Relaxed structures: Pbcn FeAl3Si2(001) on P-6m2 WC(10-10)

2 cells of FeAl3Si2(001) on 9 of WC(10-10), with [1-10] along [0001]; the film is strained by +2.5% and −0.1% in the plane and −0.3% along its normal. The learned potential PET-MAD placed the film on the substrate, for up to three pairs of terminations. DFT then relaxed up to 6 Å on each side of the interface, with the rest of the substrate held and the rest of the film rigid, and the same atoms of each slab alone.

The interface (36 Al, 45 C, 12 Fe, 24 Si and 45 W atoms), relaxed in r2SCAN+rVV10:
162
Lattice="8.4986 0 0 0 8.7147 0 0 0 38.4" pbc="T T F"
W 2.83 0 6.79
W 5.663 0 6.79
W 8.496 0 6.79
W 2.83 2.904 6.79
W 5.663 2.904 6.79
W 8.496 2.904 6.79
W 2.83 5.809 6.79
W 5.663 5.809 6.79
W 8.496 5.809 6.79
C 1.413 1.452 7.516
C 4.246 1.452 7.516
C 7.079 1.452 7.516
C 1.413 4.357 7.516
C 4.246 4.357 7.516
C 7.079 4.357 7.516
C 1.413 7.262 7.516
C 4.246 7.262 7.516
C 7.079 7.262 7.516
W 2.831 1.452 9.221
W 5.664 1.452 9.221
W 8.497 1.452 9.221
W 2.831 4.357 9.221
W 5.664 4.357 9.221
W 8.497 4.357 9.221
W 2.831 7.262 9.221
W 5.664 7.262 9.221
W 8.497 7.262 9.221
C 1.411 0 10.077
C 4.244 0 10.077
C 7.077 0 10.077
C 1.411 2.905 10.077
C 4.244 2.905 10.077
C 7.077 2.905 10.077
C 1.411 5.81 10.077
C 4.244 5.81 10.077
C 7.077 5.81 10.077
W 0 0 11.751
W 2.833 0 11.751
W 5.666 0 11.751
W 0 2.905 11.751
W 2.833 2.905 11.751
W 5.666 2.905 11.751
W 0 5.81 11.751
W 2.833 5.81 11.751
W 5.666 5.81 11.751
C 1.416 1.452 12.59
C 4.249 1.452 12.59
C 7.082 1.452 12.59
C 1.416 4.357 12.59
C 4.249 4.357 12.59
C 7.082 4.357 12.59
C 1.416 7.262 12.59
C 4.249 7.262 12.59
C 7.082 7.262 12.59
W 0 1.454 14.257
W 2.832 1.457 14.263
W 5.665 1.458 14.257
W 0.002 4.36 14.275
W 2.834 4.358 14.285
W 5.666 4.359 14.282
W 0 7.255 14.264
W 2.831 7.255 14.263
W 5.665 7.255 14.261
C 4.251 0.001 15.067
C 7.084 0.001 15.068
C 1.422 2.906 15.101
C 4.243 2.905 15.125
C 7.079 2.912 15.112
C 1.423 5.816 15.122
C 4.246 5.81 15.117
C 7.083 5.81 15.125
C 1.408 8.706 15.086
W 5.676 0.005 16.724
W 2.831 8.71 16.735
W 0.002 2.883 16.758
W 2.834 2.902 16.817
W 5.666 2.886 16.81
W 2.84 5.823 16.809
W 5.672 5.846 16.804
W 0.005 5.852 16.793
W 8.473 8.71 16.759
C 1.387 1.443 17.44
C 4.29 1.405 17.515
C 7.078 1.434 17.523
C 1.391 4.354 17.473
C 4.266 7.287 17.489
C 4.239 4.379 17.564
C 7.08 7.291 17.59
C 7.113 4.399 17.696
C 1.418 7.269 17.697
Al 1.353 0.341 19.047
Al 4.204 8.614 19.003
Al 0.189 4.248 19.064
Al 5.554 4.304 19.105
Al 6.197 1.724 19.365
Al 7.121 7.801 19.617
Al 1.668 6.611 19.922
Al 3.005 3.813 20.114
Si 0.029 2.312 20.601
Si 4.19 6.651 20.593
Si 3.018 1.243 20.709
Si 7.241 5.564 20.772
Fe 5.089 0.19 21.183
Fe 0.9 0.263 21.298
Fe 0.837 4.594 21.306
Fe 5.114 4.713 21.358
Si 7.164 0.892 22.008
Si 4.581 2.521 22.038
Si 2.911 5.34 22.229
Si 0.215 6.881 22.161
Al 7.118 3.539 22.334
Al 2.876 7.962 22.349
Al 1.814 2.583 22.437
Al 6.015 6.954 22.386
Al 0.738 0.376 23.6
Al 4.986 0.413 23.565
Al 0.706 4.738 23.617
Al 5.03 4.731 23.631
Al 4.04 2.547 24.845
Al 8.29 6.904 24.845
Al 7.124 1.366 24.858
Al 2.874 5.723 24.858
Si 1.447 2.554 25.036
Si 5.696 6.912 25.036
Si 7.11 3.992 25.055
Si 2.861 8.349 25.055
Fe 0.714 0.408 25.924
Fe 4.966 0.408 25.925
Fe 0.716 4.765 25.925
Fe 4.963 4.765 25.924
Si 5.697 2.554 26.819
Si 2.862 3.991 26.795
Si 1.448 6.912 26.819
Si 7.111 8.348 26.795
Al 2.876 1.371 26.994
Al 8.286 2.547 27.002
Al 7.126 5.728 26.994
Al 4.036 6.904 27.002
Al 5.013 0.347 28.255
Al 0.765 0.358 28.254
Al 0.764 4.704 28.255
Al 5.014 4.715 28.254
Al 5.989 2.519 29.484
Al 2.904 3.664 29.506
Al 1.74 6.876 29.484
Al 7.154 8.022 29.506
Si 2.923 1.041 29.703
Si 0.097 2.492 29.665
Si 7.173 5.399 29.703
Si 4.346 6.85 29.665
Fe 0.817 0.249 30.567
Fe 5.108 0.29 30.57
Fe 0.858 4.647 30.57
Fe 5.066 4.606 30.567
Si 7.219 1.106 31.314
Si 2.97 5.463 31.314
Si 4.278 2.434 31.35
Si 0.028 6.791 31.35
Al 1.693 2.435 31.609
Al 7.229 3.697 31.583
Al 5.943 6.792 31.609
Al 2.98 8.055 31.583

The strained slab of Pbcn FeAl3Si2(001) alone (36 Al, 12 Fe and 24 Si atoms), relaxed in r2SCAN+rVV10:
72
Lattice="8.4986 0 0 0 8.7147 0 0 0 25.92" pbc="T T F"
Al 4.315 0.044 6.582
Al 1.337 0.449 6.591
Al 0.075 4.409 6.579
Al 5.585 4.804 6.59
Al 5.913 2.378 7.795
Al 1.663 6.734 7.794
Al 2.989 3.749 7.922
Al 7.239 8.105 7.922
Si 0.027 2.331 8.018
Si 4.276 6.687 8.02
Si 2.968 1.236 8.345
Si 7.217 5.592 8.343
Fe 0.84 0.322 9.037
Fe 5.063 0.293 8.961
Fe 0.813 4.649 8.962
Fe 5.089 4.68 9.037
Si 7.17 1.082 9.847
Si 2.92 5.439 9.847
Si 4.401 2.553 9.886
Si 0.151 6.909 9.886
Al 7.162 3.644 10.024
Al 2.913 8.001 10.024
Al 1.633 2.568 10.062
Al 5.884 6.926 10.062
Al 0.781 0.39 11.333
Al 4.977 0.393 11.309
Al 5.03 4.748 11.333
Al 0.727 4.75 11.31
Al 7.097 1.407 12.585
Al 4.013 2.587 12.572
Al 2.847 5.764 12.585
Al 8.263 6.945 12.572
Si 1.42 2.595 12.763
Si 7.083 4.032 12.782
Si 5.669 6.953 12.763
Si 2.834 8.39 12.782
Fe 0.687 0.449 13.652
Fe 4.939 0.449 13.652
Fe 0.689 4.806 13.652
Fe 4.936 4.806 13.652
Si 5.67 2.595 14.546
Si 2.835 4.032 14.523
Si 1.421 6.952 14.546
Si 7.084 8.389 14.523
Al 2.849 1.411 14.721
Al 8.258 2.588 14.73
Al 7.099 5.769 14.721
Al 4.009 6.945 14.73
Al 0.738 0.399 15.981
Al 4.986 0.388 15.983
Al 0.737 4.745 15.983
Al 4.987 4.756 15.981
Al 5.962 2.559 17.212
Al 2.877 3.705 17.234
Al 1.713 6.917 17.212
Al 7.127 8.062 17.234
Si 2.896 1.082 17.43
Si 0.07 2.533 17.393
Si 7.146 5.439 17.43
Si 4.319 6.891 17.393
Fe 0.79 0.29 18.295
Fe 5.081 0.33 18.297
Fe 5.039 4.647 18.295
Fe 0.831 4.688 18.297
Si 7.192 1.147 19.041
Si 2.943 5.504 19.041
Si 4.251 2.474 19.078
Si 0.001 6.832 19.078
Al 1.666 2.475 19.337
Al 7.202 3.738 19.311
Al 5.916 6.833 19.337
Al 2.953 8.095 19.311

The interface (36 Al, 45 C, 12 Fe, 24 Si and 45 W atoms), relaxed in r2SCAN+rVV10:
162
Lattice="8.4986 0 0 0 8.7147 0 0 0 38.4" pbc="T T F"
W 2.83 0 6.677
W 5.663 0 6.677
W 8.496 0 6.677
W 2.83 2.904 6.677
W 5.663 2.904 6.677
W 8.496 2.904 6.677
W 2.83 5.809 6.677
W 5.663 5.809 6.677
W 8.496 5.809 6.677
C 1.413 1.452 7.403
C 4.246 1.452 7.403
C 7.079 1.452 7.403
C 1.413 4.357 7.403
C 4.246 4.357 7.403
C 7.079 4.357 7.403
C 1.413 7.262 7.403
C 4.246 7.262 7.403
C 7.079 7.262 7.403
W 2.831 1.452 9.108
W 5.664 1.452 9.108
W 8.497 1.452 9.108
W 2.831 4.357 9.108
W 5.664 4.357 9.108
W 8.497 4.357 9.108
W 2.831 7.262 9.108
W 5.664 7.262 9.108
W 8.497 7.262 9.108
C 1.411 0 9.964
C 4.244 0 9.964
C 7.077 0 9.964
C 1.411 2.905 9.964
C 4.244 2.905 9.964
C 7.077 2.905 9.964
C 1.411 5.81 9.964
C 4.244 5.81 9.964
C 7.077 5.81 9.964
W 0 0 11.638
W 2.833 0 11.638
W 5.666 0 11.638
W 0 2.905 11.638
W 2.833 2.905 11.638
W 5.666 2.905 11.638
W 0 5.81 11.638
W 2.833 5.81 11.638
W 5.666 5.81 11.638
C 1.416 1.452 12.476
C 4.249 1.452 12.476
C 7.082 1.452 12.476
C 1.416 4.357 12.476
C 4.249 4.357 12.476
C 7.082 4.357 12.476
C 1.416 7.262 12.476
C 4.249 7.262 12.476
C 7.082 7.262 12.476
W 0 1.448 14.147
W 5.666 1.448 14.147
W 2.832 1.459 14.145
W 0.002 4.364 14.149
W 5.664 4.366 14.145
W 2.833 4.364 14.161
W 2.833 7.261 14.153
W 5.669 7.262 14.161
W 8.496 7.261 14.159
C 4.259 0.003 14.978
C 1.414 2.913 14.989
C 4.245 2.914 14.981
C 7.086 2.9 14.951
C 1.417 5.81 15.008
C 4.251 5.811 15.001
C 7.083 5.816 14.993
C 1.409 8.713 14.976
C 7.08 8.713 15.005
W 2.833 0.039 16.608
W 5.668 2.909 16.607
W 8.49 2.911 16.616
W 0 0.029 16.667
W 5.663 0.027 16.687
W 2.831 2.906 16.684
W 0.012 5.779 16.675
W 2.835 5.822 16.703
W 5.662 5.78 16.675
C 7.079 4.326 17.27
C 1.391 1.443 17.448
C 7.075 1.481 17.398
C 4.24 7.301 17.448
C 4.288 1.484 17.468
C 1.402 7.295 17.454
C 1.399 4.368 17.611
C 4.281 4.356 17.571
C 7.114 7.226 17.574
Si 0.098 7.124 18.927
Al 1.522 2.672 19.035
Si 4.168 2.7 18.971
Al 5.598 7.075 18.999
Al 2.776 8.003 19.009
Al 6.952 4.026 19.137
Si 6.981 1.133 19.213
Si 2.719 5.352 19.191
Fe 0.626 4.814 19.927
Fe 0.577 0.455 19.987
Fe 4.874 0.489 19.978
Fe 4.812 4.77 19.963
Si 2.727 1.215 20.834
Si 8.293 2.634 20.825
Si 6.964 5.705 20.892
Si 4.039 6.94 20.913
Al 5.665 2.632 21.012
Al 2.728 3.765 21.149
Al 1.444 6.982 21.063
Al 6.968 8.193 21.093
Al 0.575 0.506 22.302
Al 4.782 0.488 22.302
Al 0.526 4.84 22.292
Al 4.827 4.85 22.305
Al 2.635 1.539 23.587
Al 8.045 2.713 23.569
Al 6.886 5.883 23.596
Al 3.791 7.066 23.577
Si 5.464 2.715 23.755
Si 2.629 4.152 23.774
Si 1.215 7.072 23.755
Si 6.879 8.509 23.774
Fe 0.485 0.568 24.644
Fe 4.731 0.568 24.643
Fe 0.482 4.926 24.643
Fe 4.734 4.926 24.644
Si 1.216 2.715 25.538
Si 6.88 4.151 25.515
Si 5.465 7.072 25.538
Si 2.63 8.508 25.515
Al 6.894 1.531 25.713
Al 3.805 2.708 25.721
Al 2.645 5.888 25.713
Al 8.054 7.065 25.721
Al 0.567 0.517 26.968
Al 4.762 0.521 26.976
Al 0.513 4.878 26.976
Al 4.816 4.874 26.968
Al 1.483 2.712 28.201
Al 6.94 3.725 28.235
Al 5.732 7.069 28.201
Al 2.69 8.082 28.235
Si 4.178 2.672 28.388
Si 8.427 7.029 28.388
Si 6.958 1.142 28.453
Si 2.709 5.5 28.453
Fe 0.636 0.409 29.294
Fe 4.853 0.388 29.316
Fe 0.603 4.746 29.316
Fe 4.885 4.766 29.294
Si 2.759 1.3 29.887
Si 7.008 5.658 29.887
Si 8.346 2.498 30.2
Si 4.097 6.856 30.2
Al 2.761 3.854 30.417
Al 7.01 8.212 30.417
Al 5.706 2.492 30.459
Al 1.457 6.85 30.459
Al 4.161 0.225 31.718
Al 1.17 0.609 31.712
Al 8.41 4.582 31.718
Al 5.42 4.967 31.712

The strained slab of Pbcn FeAl3Si2(001) alone (36 Al, 12 Fe and 24 Si atoms), relaxed in r2SCAN+rVV10:
72
Lattice="8.4986 0 0 0 8.7147 0 0 0 25.92" pbc="T T F"
Al 1.409 2.685 6.566
Al 6.986 4.017 6.592
Al 5.659 7.042 6.566
Al 2.737 8.374 6.592
Si 6.99 1.38 6.883
Si 4.023 2.684 6.853
Si 2.741 5.737 6.883
Si 8.272 7.041 6.853
Fe 0.568 0.516 7.628
Fe 4.858 0.561 7.628
Fe 0.609 4.919 7.628
Fe 4.818 4.873 7.628
Si 2.677 1.301 8.504
Si 8.356 2.757 8.528
Si 6.926 5.658 8.504
Si 4.107 7.114 8.528
Al 5.737 2.776 8.694
Al 2.661 3.942 8.671
Al 1.488 7.134 8.694
Al 6.91 8.3 8.671
Al 0.513 0.602 9.936
Al 4.779 0.617 9.936
Al 0.529 4.975 9.936
Al 4.762 4.959 9.936
Al 2.621 1.606 11.193
Al 8.068 2.812 11.179
Al 6.87 5.964 11.193
Al 3.818 7.169 11.179
Si 5.461 2.806 11.374
Si 2.626 4.243 11.393
Si 1.212 7.163 11.374
Si 6.875 8.601 11.393
Fe 0.481 0.66 12.263
Fe 4.728 0.659 12.262
Fe 0.479 5.017 12.262
Fe 4.731 5.017 12.263
Si 6.876 4.242 13.134
Si 2.627 8.6 13.134
Si 1.213 2.806 13.157
Si 5.462 7.163 13.157
Al 6.891 1.622 13.332
Al 3.801 2.799 13.34
Al 2.641 5.98 13.332
Al 8.05 7.156 13.34
Al 0.563 0.608 14.587
Al 4.758 0.612 14.595
Al 0.509 4.969 14.595
Al 4.813 4.966 14.587
Al 1.48 2.803 15.82
Al 5.729 7.16 15.82
Al 6.936 3.816 15.854
Al 2.687 8.174 15.854
Si 4.175 2.763 16.007
Si 8.424 7.121 16.007
Si 6.955 1.234 16.072
Si 2.705 5.591 16.072
Fe 0.632 0.5 16.913
Fe 4.849 0.48 16.935
Fe 0.6 4.837 16.935
Fe 4.882 4.858 16.913
Si 2.755 1.392 17.506
Si 7.005 5.749 17.506
Si 8.343 2.59 17.819
Si 4.093 6.947 17.819
Al 2.758 3.946 18.036
Al 7.007 8.303 18.036
Al 5.703 2.584 18.077
Al 1.454 6.941 18.077
Al 4.157 0.316 19.336
Al 1.167 0.701 19.33
Al 8.406 4.674 19.336
Al 5.416 5.058 19.33

The interface (36 Al, 45 C, 12 Fe, 24 Si and 45 W atoms), relaxed in r2SCAN+rVV10:
162
Lattice="8.4986 0 0 0 8.7147 0 0 0 40.32" pbc="T T F"
W 2.83 0 7.282
W 5.663 0 7.282
W 8.496 0 7.282
W 2.83 2.904 7.282
W 5.663 2.904 7.282
W 8.496 2.904 7.282
W 2.83 5.809 7.282
W 5.663 5.809 7.282
W 8.496 5.809 7.282
C 1.413 1.452 8.009
C 4.246 1.452 8.009
C 7.079 1.452 8.009
C 1.413 4.357 8.009
C 4.246 4.357 8.009
C 7.079 4.357 8.009
C 1.413 7.262 8.009
C 4.246 7.262 8.009
C 7.079 7.262 8.009
W 2.831 1.452 9.713
W 5.664 1.452 9.713
W 8.497 1.452 9.713
W 2.831 4.357 9.713
W 5.664 4.357 9.713
W 8.497 4.357 9.713
W 2.831 7.262 9.713
W 5.664 7.262 9.713
W 8.497 7.262 9.713
C 1.411 0 10.569
C 4.244 0 10.569
C 7.077 0 10.569
C 1.411 2.905 10.569
C 4.244 2.905 10.569
C 7.077 2.905 10.569
C 1.411 5.81 10.569
C 4.244 5.81 10.569
C 7.077 5.81 10.569
W 0 0 12.243
W 2.833 0 12.243
W 5.666 0 12.243
W 0 2.905 12.243
W 2.833 2.905 12.243
W 5.666 2.905 12.243
W 0 5.81 12.243
W 2.833 5.81 12.243
W 5.666 5.81 12.243
C 1.416 1.452 13.082
C 4.249 1.452 13.082
C 7.082 1.452 13.082
C 1.416 4.357 13.082
C 4.249 4.357 13.082
C 7.082 4.357 13.082
C 1.416 7.262 13.082
C 4.249 7.262 13.082
C 7.082 7.262 13.082
W 2.833 7.261 14.749
W 2.833 1.459 14.756
W 5.666 1.451 14.771
W 8.495 1.455 14.769
W 2.832 4.356 14.753
W 5.664 4.358 14.753
W 8.497 4.353 14.753
W 5.665 7.266 14.769
W 8.494 7.264 14.759
C 1.409 0.008 15.587
C 7.075 0.002 15.639
C 1.419 2.91 15.609
C 4.24 2.911 15.588
C 7.08 2.91 15.595
C 1.418 5.802 15.567
C 4.245 5.81 15.591
C 7.08 5.803 15.578
C 4.261 8.712 15.61
W 2.831 0.004 17.22
W 5.639 2.925 17.245
W 0.012 5.805 17.235
W 0.019 2.917 17.278
W 2.831 2.93 17.293
W 2.813 5.792 17.255
W 5.644 5.807 17.258
W 8.495 8.704 17.298
W 5.675 0.003 17.391
C 1.424 7.234 17.872
C 4.224 1.495 17.979
C 7.094 1.509 18.033
C 7.113 7.191 17.967
C 1.433 1.47 18.054
C 7.07 4.358 18.117
C 4.195 7.216 18.129
C 1.415 4.376 18.207
C 4.257 4.391 18.157
Al 6.878 2.971 19.543
Al 2.504 7.466 19.475
Al 3.096 1.266 19.609
Al 7.147 5.812 19.558
Al 4.468 5.847 19.84
Al 0.443 1.397 19.866
Si 1.489 4.514 20.18
Si 5.662 0.198 20.489
Si 4.261 3.267 20.701
Si 8.491 7.692 20.734
Fe 2.135 2.49 21.345
Fe 1.963 6.611 21.416
Fe 6.337 6.851 21.407
Fe 6.165 2.286 21.491
Si 8.356 3.139 21.854
Si 4.085 7.49 21.997
Si 1.498 0.282 22.133
Si 5.66 4.663 22.084
Al 8.353 5.627 22.243
Al 4.082 1.306 22.391
Al 2.959 4.669 22.387
Al 7.273 0.357 22.471
Al 1.891 2.531 23.62
Al 6.159 6.873 23.648
Al 6.122 2.523 23.685
Al 1.885 6.83 23.656
Al 0.911 0.361 24.904
Al 8.243 3.538 24.917
Al 5.16 4.719 24.904
Al 3.994 7.896 24.917
Si 6.816 0.369 25.095
Si 3.98 1.806 25.114
Si 2.566 4.727 25.095
Si 8.23 6.164 25.114
Fe 1.833 2.58 25.983
Fe 6.085 2.58 25.985
Fe 1.836 6.937 25.985
Fe 6.083 6.937 25.983
Si 2.567 0.369 26.878
Si 8.231 1.806 26.855
Si 6.817 4.726 26.878
Si 3.982 6.163 26.855
Al 5.156 0.362 27.062
Al 3.996 3.543 27.053
Al 0.906 4.719 27.062
Al 8.245 7.9 27.053
Al 1.892 2.521 28.331
Al 6.148 2.526 28.299
Al 1.898 6.883 28.299
Al 6.141 6.878 28.331
Al 2.846 0.301 29.597
Al 8.272 1.466 29.58
Al 7.095 4.658 29.597
Al 4.023 5.823 29.58
Si 5.471 0.307 29.752
Si 4.07 3.205 29.799
Si 1.222 4.665 29.752
Si 8.319 7.562 29.799
Fe 6.213 2.428 30.582
Fe 1.964 6.785 30.582
Fe 1.95 2.428 30.652
Fe 6.199 6.785 30.652
Si 8.395 3.253 31.427
Si 4.146 7.61 31.427
Si 1.157 0.324 31.512
Si 5.407 4.681 31.512
Al 7.051 0.21 31.738
Al 4.052 1.525 31.724
Al 2.802 4.567 31.738
Al 8.301 5.882 31.724
Al 6.346 2.734 32.972
Al 2.097 7.091 32.972

The strained slab of Pbcn FeAl3Si2(001) alone (36 Al, 12 Fe and 24 Si atoms), relaxed in r2SCAN+rVV10:
72
Lattice="8.4986 0 0 0 8.7147 0 0 0 28" pbc="T T F"
Al 5.681 2.239 7.026
Al 3.154 1.383 7.426
Al 1.782 8.011 7.474
Al 8.264 1.597 8.281
Al 6.889 4.684 8.282
Al 3.972 5.952 8.366
Si 3.975 3.437 8.548
Si 5.248 0.21 8.636
Si 0.958 4.607 8.62
Si 8.13 7.624 8.66
Fe 1.837 2.544 9.335
Fe 6.091 2.484 9.425
Fe 1.776 6.709 9.4
Fe 6.074 6.858 9.386
Si 1.255 0.301 10.078
Si 8.147 3.224 10.246
Si 3.841 7.638 10.229
Al 3.865 1.54 10.319
Si 5.361 4.7 10.311
Al 7.031 0.38 10.466
Al 2.73 4.688 10.457
Al 8.115 5.843 10.476
Al 1.733 2.516 11.66
Al 5.951 2.527 11.7
Al 1.714 6.915 11.689
Al 5.967 6.928 11.684
Al 0.758 0.392 12.934
Al 8.091 3.568 12.947
Al 5.007 4.749 12.934
Al 3.841 7.926 12.947
Si 6.663 0.4 13.125
Si 3.828 1.837 13.144
Si 2.414 4.757 13.125
Si 8.077 6.194 13.144
Fe 1.681 2.61 14.013
Fe 5.933 2.61 14.014
Fe 1.683 6.968 14.014
Fe 5.93 6.968 14.013
Si 2.415 0.399 14.908
Si 8.078 1.836 14.884
Si 6.664 4.757 14.908
Si 3.829 6.193 14.884
Al 5.003 0.392 15.091
Al 3.843 3.573 15.083
Al 0.754 4.75 15.091
Al 8.093 7.93 15.083
Al 5.995 2.556 16.329
Al 1.746 6.913 16.329
Al 1.74 2.551 16.361
Al 5.989 6.909 16.361
Al 2.693 0.331 17.627
Al 8.12 1.496 17.61
Al 6.942 4.688 17.627
Al 3.87 5.853 17.61
Si 5.318 0.337 17.782
Si 3.918 3.235 17.829
Si 1.069 4.695 17.782
Si 8.167 7.593 17.829
Fe 6.061 2.458 18.612
Fe 1.812 6.815 18.612
Fe 1.798 2.458 18.681
Fe 6.047 6.816 18.681
Si 1.005 0.354 19.542
Si 8.243 3.283 19.456
Si 5.254 4.712 19.542
Si 3.993 7.64 19.456
Al 6.899 0.24 19.768
Al 3.899 1.555 19.754
Al 2.65 4.597 19.768
Al 8.149 5.913 19.754
Al 6.194 2.764 21.002
Al 1.944 7.122 21.002
